Relaxed point defects in B4C (Cm)

Each is one defect in a periodic cell, named by the atoms that it adds and removes. Nearby atoms may have rearranged, and its site needn't be the most stable one. Unless it was free, the lattice is the bulk crystal's, which may come from another functional.

Mo in place of one B atom (B95C24Mo, charge +3), loosely relaxed in r2SCAN:
120
Lattice="-4.8624 0 8.8413 -8.7532 -5.5942 -0.0008 8.7532 -5.5942 0.0008" pbc="T T T"
B 0.824 -9.714 0.501
B -3.449 -6.968 0.484
B 0.892 -7.026 0.52
B 5.237 -6.961 0.526
B -3.449 -4.23 0.484
B 0.889 -4.169 0.521
B 5.239 -4.235 0.526
B 0.827 -1.483 0.503
B -2.008 -9.298 1.332
B -1.936 -7.512 1.31
B -6.502 -6.499 1.327
B -6.502 -4.706 1.323
B -1.936 -3.684 1.31
B -2.008 -1.9 1.331
B -0.611 -10.279 1.418
B -4.889 -7.502 1.442
B -0.544 -6.503 1.424
B 2.389 -6.502 1.358
B -0.544 -4.691 1.423
B 2.39 -4.698 1.354
B -4.889 -3.691 1.448
B -0.611 -0.915 1.418
B 3.806 -7.494 1.458
B 3.806 -3.703 1.457
B 0.859 -9.731 2.272
B -3.296 -6.984 2.268
B 0.951 -7.016 2.273
B 5.333 -6.963 2.28
B -3.291 -4.215 2.27
B 0.951 -4.18 2.273
B 5.332 -4.232 2.281
B 0.858 -1.464 2.271
Mo -4.954 -5.597 2.62
B -2.518 -8.42 2.811
B -7.124 -5.599 2.819
B 1.827 -5.596 2.8
B -2.517 -2.776 2.812
B -4.316 -8.416 2.949
B -8.829 -5.6 2.915
B 0.034 -5.597 2.912
B -4.319 -2.782 2.95
C 1.073 -8.392 3.099
C -3.061 -5.598 3.073
C 5.44 -5.599 3.104
C 1.071 -2.805 3.098
B -0.258 -8.368 3.614
B 4.1 -5.596 3.602
B -0.258 -2.826 3.616
C -1.6 -8.395 4.101
C -6.079 -5.595 4.147
C 2.762 -5.595 4.093
C -1.6 -2.797 4.103
C -5.069 -8.387 4.404
B 1.943 -8.391 4.418
C -9.491 -5.596 4.408
C -0.668 -5.592 4.417
B 6.3 -5.598 4.438
C -5.068 -2.805 4.405
B 1.943 -2.805 4.418
B -2.385 -5.599 4.457
B -5.934 -6.975 4.946
B 2.813 -6.955 4.947
B -5.927 -4.216 4.948
B 2.816 -4.238 4.947
B -1.573 -9.755 4.959
B -1.543 -7.042 4.966
B -1.543 -4.153 4.968
B -1.571 -1.438 4.959
B -4.429 -9.291 5.772
B -7.39 -7.481 5.849
B -4.422 -7.483 5.763
B -8.814 -6.497 5.769
B -0.038 -6.499 5.778
B -8.814 -4.698 5.766
B -0.036 -4.697 5.779
B -4.422 -3.713 5.768
B -4.431 -1.906 5.769
B -3.015 -10.277 5.863
B 1.373 -7.487 5.85
B -3.001 -6.506 5.858
B -3.002 -4.689 5.858
B -7.389 -3.711 5.851
B 1.376 -3.705 5.854
B -3.015 -0.913 5.866
B -1.493 -9.768 6.703
B -5.864 -6.963 6.693
B -1.48 -7.021 6.705
B 2.884 -6.974 6.689
B -5.864 -4.23 6.694
B -1.481 -4.175 6.708
B 2.889 -4.219 6.689
B -1.493 -1.424 6.703
B -4.996 -8.384 7.206
B -9.369 -5.596 7.216
B -0.609 -5.599 7.222
B -4.997 -2.807 7.207
B -6.783 -8.394 7.313
B -11.167 -5.597 7.325
B -2.402 -5.6 7.333
B -6.784 -2.8 7.314
C -1.353 -8.4 7.528
C -5.709 -5.597 7.514
C 3.002 -5.596 7.51
C -1.355 -2.792 7.529
B -2.711 -8.372 7.956
B -7.057 -5.598 7.957
B 1.653 -5.596 7.977
B -2.713 -2.824 7.956
C -4.043 -8.378 8.49
C -8.394 -5.598 8.492
C 0.326 -5.599 8.525
C -4.047 -2.816 8.489
B -9.231 -8.389 8.825
C -7.5 -8.401 8.8
C -11.936 -5.595 8.795
B -4.844 -5.598 8.834
C -3.111 -5.597 8.819
B 3.861 -5.599 8.82
B -9.231 -2.808 8.824
C -7.5 -2.794 8.8

Mo in place of one B atom (B95C24Mo, charge +1), loosely relaxed in r2SCAN:
120
Lattice="-4.8624 0 8.8413 -8.7532 -5.5942 -0.0008 8.7532 -5.5942 0.0008" pbc="T T T"
B 0.837 -9.72 0.544
B -3.453 -6.966 0.49
B 0.9 -7.024 0.518
B 5.239 -6.966 0.519
B -3.453 -4.232 0.491
B 0.895 -4.164 0.517
B 5.242 -4.234 0.522
B 0.869 -1.466 0.532
B -2 -9.308 1.316
B -1.935 -7.518 1.3
B -1.948 -3.683 1.286
B -2 -1.895 1.317
B -0.615 -10.295 1.401
B -6.45 -6.477 1.369
B -0.539 -6.504 1.417
B 2.399 -6.499 1.355
B -6.417 -4.694 1.358
B -0.544 -4.686 1.412
B 2.396 -4.692 1.352
B -0.61 -0.91 1.412
B -4.88 -7.487 1.469
B 3.818 -7.498 1.461
B -4.909 -3.713 1.465
B 3.817 -3.691 1.459
B -3.286 -4.238 2.235
B 0.871 -9.748 2.268
B -3.276 -6.98 2.251
B 0.956 -7.013 2.269
B 5.343 -6.968 2.272
B 0.951 -4.176 2.269
B 5.347 -4.234 2.275
B 0.864 -1.45 2.27
B -2.511 -8.422 2.793
Mo -4.977 -5.662 2.803
B 1.829 -5.594 2.793
B -2.522 -2.789 2.786
B -4.294 -8.414 2.935
B -8.857 -5.589 2.897
B -7.184 -5.599 2.941
B 0.034 -5.595 2.903
B -4.309 -2.788 2.921
C -3.029 -5.585 3.018
C 1.073 -8.384 3.095
C 5.453 -5.6 3.095
C 1.069 -2.807 3.099
B -0.257 -8.388 3.597
B 4.109 -5.602 3.575
B -0.266 -2.806 3.589
C -1.596 -8.399 4.095
C 2.774 -5.595 4.084
C -1.603 -2.796 4.09
C -6.309 -5.603 4.215
C -5.066 -8.378 4.395
B 1.943 -8.387 4.418
C -9.508 -5.594 4.402
B -2.406 -5.597 4.425
C -0.671 -5.593 4.409
B 6.293 -5.598 4.438
C -5.066 -2.812 4.391
B 1.94 -2.813 4.421
B 2.817 -6.957 4.94
B -5.958 -4.232 4.95
B 2.82 -4.238 4.943
B -1.578 -9.756 4.958
B -5.969 -6.967 4.951
B -1.547 -7.035 4.951
B -1.546 -4.157 4.953
B -1.577 -1.439 4.954
B -4.427 -9.282 5.768
B -4.432 -7.473 5.759
B 1.377 -7.476 5.849
B -8.82 -6.5 5.767
B -3.001 -6.501 5.847
B -0.041 -6.496 5.771
B -8.819 -4.698 5.767
B -3.002 -4.689 5.845
B -0.039 -4.7 5.771
B -4.432 -3.718 5.76
B -4.431 -1.91 5.763
B -3.02 -10.279 5.863
B -7.4 -7.502 5.858
B -7.397 -3.693 5.858
B 1.38 -3.719 5.855
B -3.021 -0.913 5.865
B -1.498 -9.769 6.701
B -5.869 -6.97 6.696
B -1.482 -7.02 6.694
B 2.89 -6.969 6.687
B -5.87 -4.222 6.693
B -1.481 -4.173 6.697
B 2.897 -4.223 6.688
B -1.498 -1.422 6.701
B -4.99 -8.386 7.21
B -9.373 -5.597 7.212
B -0.606 -5.597 7.213
B -4.995 -2.803 7.209
B -6.782 -8.406 7.315
B -11.173 -5.593 7.33
B -2.398 -5.598 7.321
B -6.787 -2.787 7.314
C -1.361 -8.395 7.523
C -5.714 -5.596 7.515
C 3.021 -5.595 7.513
C -1.355 -2.794 7.527
B -2.706 -8.395 7.991
B -7.06 -5.593 7.968
B 1.675 -5.596 7.996
B -2.707 -2.807 7.972
C -4.043 -8.385 8.502
C -8.397 -5.599 8.485
C 0.333 -5.598 8.512
C -4.041 -2.804 8.494
B -4.855 -11.183 8.822
B -9.231 -8.381 8.833
C -7.495 -8.41 8.797
C -11.903 -5.586 8.815
B -4.838 -5.596 8.83
C -3.103 -5.594 8.814
B -9.244 -2.82 8.835
C -7.502 -2.779 8.792

Mo in place of one B atom (B95C24Mo, charge -1, atomic moments summing to 1.7 μB), loosely relaxed in r2SCAN:
120
Lattice="-4.8624 0 8.8413 -8.7532 -5.5942 -0.0008 8.7532 -5.5942 0.0008" pbc="T T T"
B -4.369 -8.373 0.01
B 0.018 -5.597 0.002
B 0.66 -9.697 0.536
B -3.462 -6.967 0.526
B 0.887 -7.039 0.529
B 5.279 -6.931 0.526
B 0.891 -4.16 0.523
B 5.232 -4.224 0.54
B 0.841 -1.444 0.524
B -3.511 -4.218 0.561
B -6.53 -4.557 1.1
B -5.181 -3.535 1.167
B -1.964 -7.507 1.337
B -6.443 -6.512 1.346
B 2.398 -6.461 1.334
B -1.919 -3.652 1.308
B -1.987 -1.885 1.343
B -0.66 -10.314 1.438
B -2.027 -9.309 1.357
B -4.948 -7.481 1.449
B 3.832 -7.429 1.403
B -0.548 -6.5 1.44
B -0.538 -4.679 1.424
B 2.388 -4.677 1.353
B -0.608 -0.917 1.43
B 3.805 -3.687 1.466
B 0.872 -9.765 2.254
B -3.312 -6.954 2.314
B 0.961 -7.009 2.276
B -3.09 -4.292 2.329
B 0.953 -4.17 2.28
B 5.314 -4.227 2.292
B -3.433 -1.405 2.283
B 0.88 -1.438 2.279
Mo -4.937 -5.301 2.44
B -2.54 -8.416 2.812
B 1.831 -5.588 2.797
B -2.499 -2.784 2.792
B -4.331 -8.378 2.94
B -8.781 -5.595 2.92
B -7.082 -5.625 2.917
B 0.04 -5.593 2.922
B -4.352 -2.886 2.887
C 1.073 -8.393 3.092
C -3.002 -5.627 3.069
C 5.45 -5.615 3.113
C 1.085 -2.805 3.107
B -0.264 -8.387 3.581
B 4.109 -5.606 3.592
B -0.254 -2.797 3.584
C -1.595 -8.396 4.104
C -6.095 -5.604 4.133
C 2.772 -5.592 4.091
C -1.584 -2.791 4.107
B -6.796 -8.387 4.432
C -5.063 -8.376 4.411
C -9.469 -5.593 4.419
C -0.662 -5.593 4.435
B -6.811 -2.813 4.422
C -5.077 -2.828 4.384
B -2.435 -0.005 4.438
B -2.409 -5.61 4.461
B 2.818 -6.966 4.939
B -5.918 -6.94 4.937
B -5.945 -4.266 4.942
B -1.562 -9.753 4.97
B -1.541 -7.039 4.981
B -1.536 -4.161 4.969
B 2.832 -4.225 4.955
B -1.549 -1.436 4.963
B -4.41 -9.285 5.779
B -4.407 -7.483 5.767
B -8.799 -6.497 5.791
B -0.043 -6.504 5.798
B -8.811 -4.695 5.79
B -0.031 -4.699 5.79
B -4.424 -3.718 5.753
B -4.423 -1.912 5.752
B -3.005 -10.28 5.86
B -7.365 -7.486 5.867
B 1.381 -7.489 5.855
B -2.992 -6.507 5.869
B -2.995 -4.689 5.852
B -7.381 -3.706 5.865
B 1.392 -3.703 5.87
B -3.004 -0.915 5.853
B -5.84 -9.807 6.696
B -1.499 -9.753 6.726
B -5.846 -6.972 6.698
B -1.505 -7.04 6.726
B 2.896 -6.976 6.68
B -5.859 -4.225 6.692
B -1.48 -4.175 6.71
B -1.49 -1.421 6.71
B -4.924 -8.378 7.221
B -9.375 -5.592 7.232
B -0.614 -5.6 7.228
B -4.979 -2.805 7.196
B -6.753 -8.399 7.332
B -11.196 -5.597 7.316
B -2.404 -5.605 7.33
B -6.764 -2.793 7.317
C -1.378 -8.384 7.54
C -5.724 -5.596 7.529
C 2.993 -5.605 7.499
C -1.354 -2.796 7.539
B -7.069 -5.58 7.996
B 1.652 -5.576 7.971
B -2.7 -2.796 8.006
B -2.524 -8.627 8.502
C -4.027 -8.394 8.53
C -8.407 -5.587 8.516
C 0.334 -5.57 8.521
C -4.045 -2.797 8.498
C -7.493 -8.404 8.818
B -0.393 -8.348 8.757
C -11.972 -5.611 8.778
C -3.114 -5.588 8.819
B 3.823 -5.601 8.839
C -7.465 -2.771 8.802

Mo in place of one B atom (B95C24Mo, charge -3), loosely relaxed in r2SCAN:
120
Lattice="-4.8624 0 8.8413 -8.7532 -5.5942 -0.0008 8.7532 -5.5942 0.0008" pbc="T T T"
B 0.011 -5.594 0.004
B 0.67 -9.709 0.529
B 0.877 -7.04 0.527
B 5.268 -6.938 0.537
B 5.273 -4.246 0.539
B 0.879 -4.146 0.526
B 0.674 -1.475 0.527
B -3.54 -4.225 0.607
B -3.594 -6.907 0.651
B -6.531 -6.617 1.144
B -6.535 -4.567 1.137
B -5.169 -7.629 1.2
B -5.17 -3.555 1.188
B -1.969 -7.509 1.306
B 2.385 -6.476 1.333
B 2.389 -4.709 1.334
B -1.948 -3.668 1.323
B -2.012 -9.306 1.357
B 3.818 -7.439 1.423
B -0.555 -6.505 1.434
B -0.548 -4.679 1.433
B 3.822 -3.742 1.43
B -2.01 -1.884 1.358
B -0.657 -10.299 1.454
B -0.658 -0.885 1.454
B 0.869 -9.758 2.249
Mo -4.878 -5.58 2.155
B 0.868 -1.429 2.249
B 0.953 -7.012 2.273
B 5.316 -6.98 2.281
B 0.953 -4.174 2.274
B 5.32 -4.21 2.281
B -3.165 -6.909 2.363
B -3.151 -4.277 2.354
B -2.544 -8.406 2.81
B 1.824 -5.592 2.793
B -2.54 -2.779 2.811
B -4.373 -8.268 2.887
B -8.72 -5.594 2.929
B -6.991 -5.597 2.862
B 0.036 -5.593 2.924
B -4.375 -2.917 2.882
C 1.076 -8.389 3.092
C -2.996 -5.591 3.112
C 5.482 -5.597 3.111
C 1.08 -2.797 3.092
B 4.126 -5.588 3.529
B -0.27 -8.386 3.554
B -0.264 -2.795 3.56
C -1.587 -8.393 4.109
C -6.003 -5.601 4.057
C 2.794 -5.594 4.067
C -1.585 -2.788 4.109
B -6.795 -8.37 4.42
C -5.067 -8.35 4.382
B -11.16 -5.596 4.431
C -9.43 -5.59 4.428
C -0.662 -5.59 4.445
B -6.797 -2.82 4.419
C -5.069 -2.836 4.38
B -2.404 -5.59 4.492
B 2.841 -6.97 4.929
B -5.91 -6.912 4.917
B -5.904 -4.28 4.913
B 2.845 -4.217 4.926
B -1.536 -9.751 4.97
B -1.53 -7.034 4.989
B -1.525 -4.149 4.993
B -1.528 -1.434 4.972
B -4.398 -1.915 5.748
B -2.988 -10.275 5.84
B -4.396 -9.277 5.75
B -4.402 -7.471 5.755
B -8.789 -6.498 5.81
B -0.032 -6.5 5.807
B -8.791 -4.692 5.805
B -0.032 -4.685 5.806
B -4.404 -3.721 5.758
B -2.987 -0.914 5.844
B -7.35 -7.481 5.865
B 1.403 -7.491 5.852
B -2.982 -6.502 5.875
B -2.981 -4.68 5.872
B -7.351 -3.71 5.863
B 1.406 -3.698 5.855
B -5.821 -9.806 6.666
B -1.494 -9.75 6.727
B -5.844 -6.971 6.693
B -1.495 -7.035 6.734
B -5.845 -4.222 6.691
B -1.493 -4.144 6.739
B -5.826 -1.388 6.671
B -1.488 -1.437 6.728
B -4.906 -8.379 7.2
B -9.379 -5.591 7.241
B -0.613 -5.59 7.235
B -4.907 -2.811 7.203
B -6.724 -8.417 7.321
B -11.21 -5.593 7.299
B -2.401 -5.593 7.333
B -6.729 -2.785 7.319
C -5.764 -5.596 7.543
C 2.98 -5.596 7.476
C -1.374 -8.384 7.55
C -1.364 -2.796 7.559
B 1.643 -5.588 7.959
B -7.096 -5.604 8.083
B -2.512 -8.615 8.527
C -4.021 -8.398 8.526
C 0.337 -5.592 8.526
C -4.018 -2.786 8.526
B -2.507 -2.565 8.536
C -8.455 -5.584 8.562
C -7.433 -8.466 8.798
B -9.109 -8.388 8.769
C -12.012 -5.592 8.754
C -3.122 -5.591 8.816
B 3.786 -5.593 8.835
B -9.129 -2.776 8.765
C -7.449 -2.747 8.799

Mo in place of one B atom (B95C24Mo, charge -2, atomic moments summing to 0.8 μB), loosely relaxed in r2SCAN:
120
Lattice="-4.8624 0 8.8413 -8.7532 -5.5942 -0.0008 8.7532 -5.5942 0.0008" pbc="T T T"
B 0.02 -5.593 0.006
B 0.671 -9.71 0.53
B 0.888 -7.039 0.528
B 5.263 -6.945 0.537
B 5.267 -4.242 0.539
B 0.886 -4.144 0.528
B 0.675 -1.472 0.526
B -3.508 -6.961 0.568
B -3.509 -4.227 0.57
B -6.527 -6.614 1.137
B -6.53 -4.577 1.137
B -5.147 -7.607 1.209
B -5.155 -3.578 1.201
B -1.942 -7.51 1.334
B 2.394 -6.481 1.334
B 2.395 -4.704 1.334
B -1.941 -3.674 1.331
B -2.012 -9.296 1.364
B 3.822 -7.455 1.422
B -0.538 -6.501 1.441
B -0.539 -4.681 1.438
B 3.826 -3.731 1.425
B -2.011 -1.892 1.361
B -0.66 -10.298 1.45
B -0.66 -0.886 1.452
B 0.868 -9.756 2.249
Mo -4.925 -5.591 2.231
B 0.869 -1.427 2.249
B 0.963 -7.01 2.278
B 5.312 -6.986 2.285
B -3.178 -6.9 2.343
B -3.166 -4.29 2.344
B 0.962 -4.173 2.278
B 5.315 -4.202 2.287
B -2.539 -8.401 2.81
B 1.838 -5.591 2.795
B -2.539 -2.787 2.809
B -4.361 -8.301 2.89
B -8.738 -5.594 2.925
B -7.02 -5.591 2.879
B 0.046 -5.591 2.928
B -4.366 -2.89 2.887
C 1.079 -8.388 3.092
C -2.988 -5.595 3.108
C 5.46 -5.596 3.109
C 1.082 -2.794 3.093
B -0.264 -8.387 3.563
B 4.121 -5.594 3.587
B -0.262 -2.796 3.563
C -1.587 -8.391 4.107
C -6.019 -5.594 4.068
C 2.783 -5.591 4.086
C -1.587 -2.792 4.104
B -6.796 -8.369 4.42
C -5.067 -8.355 4.386
B -11.167 -5.595 4.428
C -9.441 -5.591 4.422
C -0.656 -5.589 4.445
B -6.799 -2.817 4.421
C -5.07 -2.829 4.383
B -2.395 -5.593 4.49
B 2.832 -6.97 4.939
B -5.905 -6.916 4.918
B -5.904 -4.269 4.918
B 2.836 -4.214 4.939
B -1.542 -9.75 4.967
B -1.528 -7.034 4.989
B -1.524 -4.15 4.99
B -1.538 -1.437 4.968
B -2.993 -10.274 5.841
B -4.401 -9.276 5.757
B -4.398 -7.472 5.753
B -8.796 -6.497 5.8
B -0.032 -6.501 5.808
B -8.796 -4.693 5.797
B -0.032 -4.683 5.807
B -4.4 -3.716 5.756
B -4.402 -1.913 5.752
B -2.992 -0.913 5.843
B -7.353 -7.472 5.86
B 1.397 -7.494 5.858
B -2.98 -6.501 5.873
B -2.981 -4.682 5.868
B -7.355 -3.712 5.861
B 1.399 -3.689 5.861
B -5.831 -9.798 6.678
B -1.495 -9.751 6.725
B -5.835 -6.963 6.688
B -1.496 -7.035 6.734
B -5.837 -4.221 6.687
B -1.496 -4.148 6.736
B -5.833 -1.388 6.678
B -1.493 -1.436 6.725
B -4.91 -8.373 7.205
B -9.379 -5.593 7.233
B -0.614 -5.591 7.235
B -4.914 -2.81 7.205
B -6.731 -8.391 7.32
B -11.212 -5.593 7.299
B -2.401 -5.593 7.333
B -6.733 -2.796 7.319
C -1.375 -8.386 7.549
C -5.732 -5.593 7.534
C 2.979 -5.593 7.479
C -1.375 -2.798 7.556
B -7.074 -5.591 8.023
B 1.641 -5.593 7.955
B -2.524 -8.621 8.504
C -4.024 -8.397 8.527
C -8.42 -5.592 8.53
C 0.337 -5.592 8.529
C -4.028 -2.786 8.525
B -2.529 -2.561 8.508
B -9.14 -8.412 8.77
C -7.457 -8.407 8.808
C -12.013 -5.591 8.755
C -3.117 -5.591 8.817
B 3.783 -5.592 8.836
B -9.142 -2.776 8.766
C -7.459 -2.775 8.806

Mo in place of one B atom (B95C24Mo, atomic moments summing to 0.9 μB), loosely relaxed in r2SCAN:
120
Lattice="-4.8624 0 8.8413 -8.7532 -5.5942 -0.0008 8.7532 -5.5942 0.0008" pbc="T T T"
B -4.367 -8.379 0.005
B 0.015 -5.597 0.002
B 0.656 -9.693 0.531
B -3.45 -6.971 0.514
B 0.883 -7.037 0.53
B 5.278 -6.931 0.529
B 0.887 -4.16 0.523
B 5.236 -4.224 0.539
B 0.846 -1.449 0.509
B -3.503 -4.214 0.551
B -6.528 -4.542 1.113
B -5.161 -3.545 1.184
B -1.961 -7.503 1.346
B -6.481 -6.493 1.345
B 2.396 -6.465 1.337
B -1.927 -3.657 1.313
B -1.988 -1.889 1.347
B -0.657 -10.313 1.439
B -2.028 -9.304 1.36
B 3.831 -7.433 1.41
B -0.549 -6.497 1.443
B -0.543 -4.68 1.427
B 2.384 -4.678 1.353
B -0.604 -0.925 1.439
B -4.917 -7.485 1.452
B 3.802 -3.691 1.463
B 0.87 -9.759 2.257
B -3.335 -6.979 2.313
B 0.959 -7.008 2.278
B -3.123 -4.272 2.333
B 0.951 -4.17 2.28
B 5.312 -4.231 2.294
B -3.429 -1.396 2.282
B 0.878 -1.447 2.284
Mo -4.916 -5.371 2.418
B -2.539 -8.416 2.824
B 1.831 -5.587 2.798
B -2.507 -2.779 2.799
B -8.779 -5.586 2.923
B -7.072 -5.623 2.876
B 0.04 -5.592 2.923
B -4.358 -2.877 2.89
B -4.335 -8.394 2.95
C 1.072 -8.392 3.092
C -3.044 -5.601 3.097
C 5.447 -5.612 3.115
C 1.082 -2.804 3.109
B -0.26 -8.379 3.596
B 4.107 -5.609 3.601
B -0.257 -2.806 3.594
C -1.595 -8.397 4.109
C -6.038 -5.598 4.098
C 2.769 -5.59 4.093
C -1.589 -2.79 4.108
B -6.797 -8.387 4.431
C -5.066 -8.38 4.413
B -11.187 -5.597 4.439
C -9.465 -5.59 4.42
C -0.661 -5.592 4.434
B -6.81 -2.812 4.419
C -5.077 -2.823 4.385
B -2.389 -5.621 4.468
B 2.817 -6.964 4.939
B -5.916 -6.941 4.928
B -5.935 -4.258 4.932
B -1.561 -9.753 4.974
B -1.54 -7.047 4.989
B -1.535 -4.159 4.97
B 2.83 -4.227 4.956
B -1.548 -1.435 4.964
B -4.422 -3.717 5.75
B -4.411 -9.285 5.78
B -4.407 -7.482 5.764
B -8.799 -6.495 5.789
B -0.041 -6.505 5.799
B -8.809 -4.693 5.791
B -0.03 -4.698 5.791
B -4.423 -1.91 5.752
B -3.004 -10.277 5.863
B -7.364 -7.48 5.862
B 1.38 -7.491 5.854
B -2.991 -6.51 5.872
B -2.996 -4.691 5.852
B -7.377 -3.711 5.86
B 1.39 -3.7 5.87
B -3.004 -0.914 5.856
B -5.841 -9.805 6.697
B -1.498 -9.751 6.729
B -5.846 -6.967 6.693
B -1.503 -7.039 6.731
B 2.896 -6.976 6.679
B -5.857 -4.228 6.686
B -1.48 -4.177 6.71
B -1.489 -1.42 6.71
B -4.928 -8.374 7.218
B -9.373 -5.591 7.233
B -0.614 -5.6 7.229
B -4.982 -2.806 7.193
B -6.752 -8.393 7.328
B -11.19 -5.594 7.32
B -2.405 -5.606 7.332
B -6.764 -2.796 7.315
C -1.376 -8.384 7.545
C -5.722 -5.594 7.525
C 2.995 -5.604 7.5
C -1.352 -2.793 7.538
B -7.067 -5.577 7.989
B 1.651 -5.579 7.964
B -2.706 -2.812 7.977
B -2.534 -8.614 8.486
C -4.032 -8.392 8.528
C -8.404 -5.588 8.518
C 0.335 -5.571 8.522
C -4.043 -2.802 8.491
C -7.493 -8.401 8.816
B -0.393 -8.349 8.761
C -11.975 -5.609 8.784
C -3.118 -5.589 8.82
B 3.818 -5.594 8.84
C -7.465 -2.774 8.803

Mo in place of one B atom (B95C24Mo, charge +2, atomic moments summing to 0.8 μB), loosely relaxed in r2SCAN:
120
Lattice="-4.8624 0 8.8413 -8.7532 -5.5942 -0.0008 8.7532 -5.5942 0.0008" pbc="T T T"
B 0.834 -9.718 0.525
B -3.448 -6.967 0.483
B 0.898 -7.025 0.519
B 5.236 -6.965 0.522
B -3.45 -4.231 0.487
B 0.894 -4.167 0.518
B 5.241 -4.235 0.523
B 0.849 -1.472 0.519
B -2.004 -9.303 1.323
B -1.931 -7.517 1.301
B -1.939 -3.681 1.295
B -2.004 -1.897 1.323
B -0.614 -10.286 1.405
B -6.476 -6.483 1.358
B -0.539 -6.504 1.418
B 2.396 -6.501 1.356
B -6.46 -4.69 1.358
B -0.543 -4.688 1.415
B 2.394 -4.694 1.353
B -0.612 -0.912 1.412
B -4.88 -7.491 1.45
B 3.81 -7.501 1.459
B -4.902 -3.714 1.46
B 3.812 -3.696 1.456
B -3.28 -4.231 2.245
B 0.855 -9.74 2.274
B -3.277 -6.978 2.254
B 0.955 -7.014 2.27
B 5.336 -6.968 2.276
B 0.951 -4.177 2.271
B 5.339 -4.231 2.277
B 0.857 -1.453 2.274
Mo -4.947 -5.645 2.745
B -2.513 -8.419 2.8
B 1.828 -5.595 2.796
B -2.518 -2.783 2.796
B -4.304 -8.41 2.939
B -8.856 -5.592 2.9
B -7.166 -5.593 2.886
B 0.034 -5.596 2.907
B -4.313 -2.791 2.933
C -3.019 -5.588 3.031
C 1.07 -8.387 3.099
C 5.444 -5.6 3.099
C 1.069 -2.805 3.099
B -0.259 -8.376 3.609
B 4.102 -5.6 3.587
B -0.263 -2.818 3.605
C -1.6 -8.398 4.099
C 2.767 -5.595 4.089
C -1.603 -2.797 4.096
C -6.232 -5.598 4.177
C -5.068 -8.379 4.397
B 1.942 -8.389 4.419
C -9.505 -5.595 4.403
B -2.398 -5.599 4.44
C -0.669 -5.593 4.413
B 6.292 -5.597 4.44
C -5.068 -2.812 4.396
B 1.941 -2.808 4.419
B -5.954 -6.968 4.949
B 2.815 -6.957 4.943
B -5.946 -4.226 4.949
B 2.818 -4.238 4.944
B -1.578 -9.756 4.959
B -1.546 -7.038 4.958
B -1.545 -4.156 4.959
B -1.577 -1.439 4.956
B -4.428 -9.284 5.769
B -4.428 -7.477 5.762
B -8.818 -6.499 5.766
B -0.04 -6.497 5.774
B -8.817 -4.698 5.765
B -0.037 -4.699 5.774
B -4.428 -3.717 5.764
B -4.431 -1.91 5.766
B -3.018 -10.278 5.866
B -7.396 -7.492 5.854
B 1.376 -7.481 5.85
B -3.001 -6.503 5.853
B -3.002 -4.689 5.852
B -7.395 -3.701 5.856
B 1.378 -3.712 5.854
B -3.019 -0.913 5.868
B -1.495 -9.769 6.702
B -5.865 -6.966 6.694
B -1.48 -7.021 6.7
B 2.888 -6.972 6.688
B -5.867 -4.225 6.693
B -1.48 -4.174 6.701
B 2.894 -4.221 6.688
B -1.496 -1.423 6.701
B -4.992 -8.385 7.208
B -9.369 -5.597 7.213
B -0.607 -5.598 7.217
B -4.996 -2.805 7.209
B -6.783 -8.399 7.314
B -11.167 -5.595 7.332
B -2.398 -5.599 7.327
B -6.786 -2.794 7.315
C -1.356 -8.398 7.526
C -5.71 -5.596 7.514
C 3.015 -5.595 7.511
C -1.355 -2.794 7.527
B -2.708 -8.384 7.974
B -7.056 -5.594 7.962
B 1.666 -5.597 7.985
B -2.71 -2.815 7.963
C -4.042 -8.383 8.497
C -8.394 -5.598 8.486
C 0.331 -5.599 8.517
C -4.042 -2.808 8.493
B -9.231 -8.385 8.828
C -7.498 -8.405 8.797
C -11.911 -5.591 8.817
B -4.838 -5.597 8.831
C -3.105 -5.595 8.816
B 3.883 -5.594 8.822
B -9.238 -2.817 8.831
C -7.503 -2.786 8.796
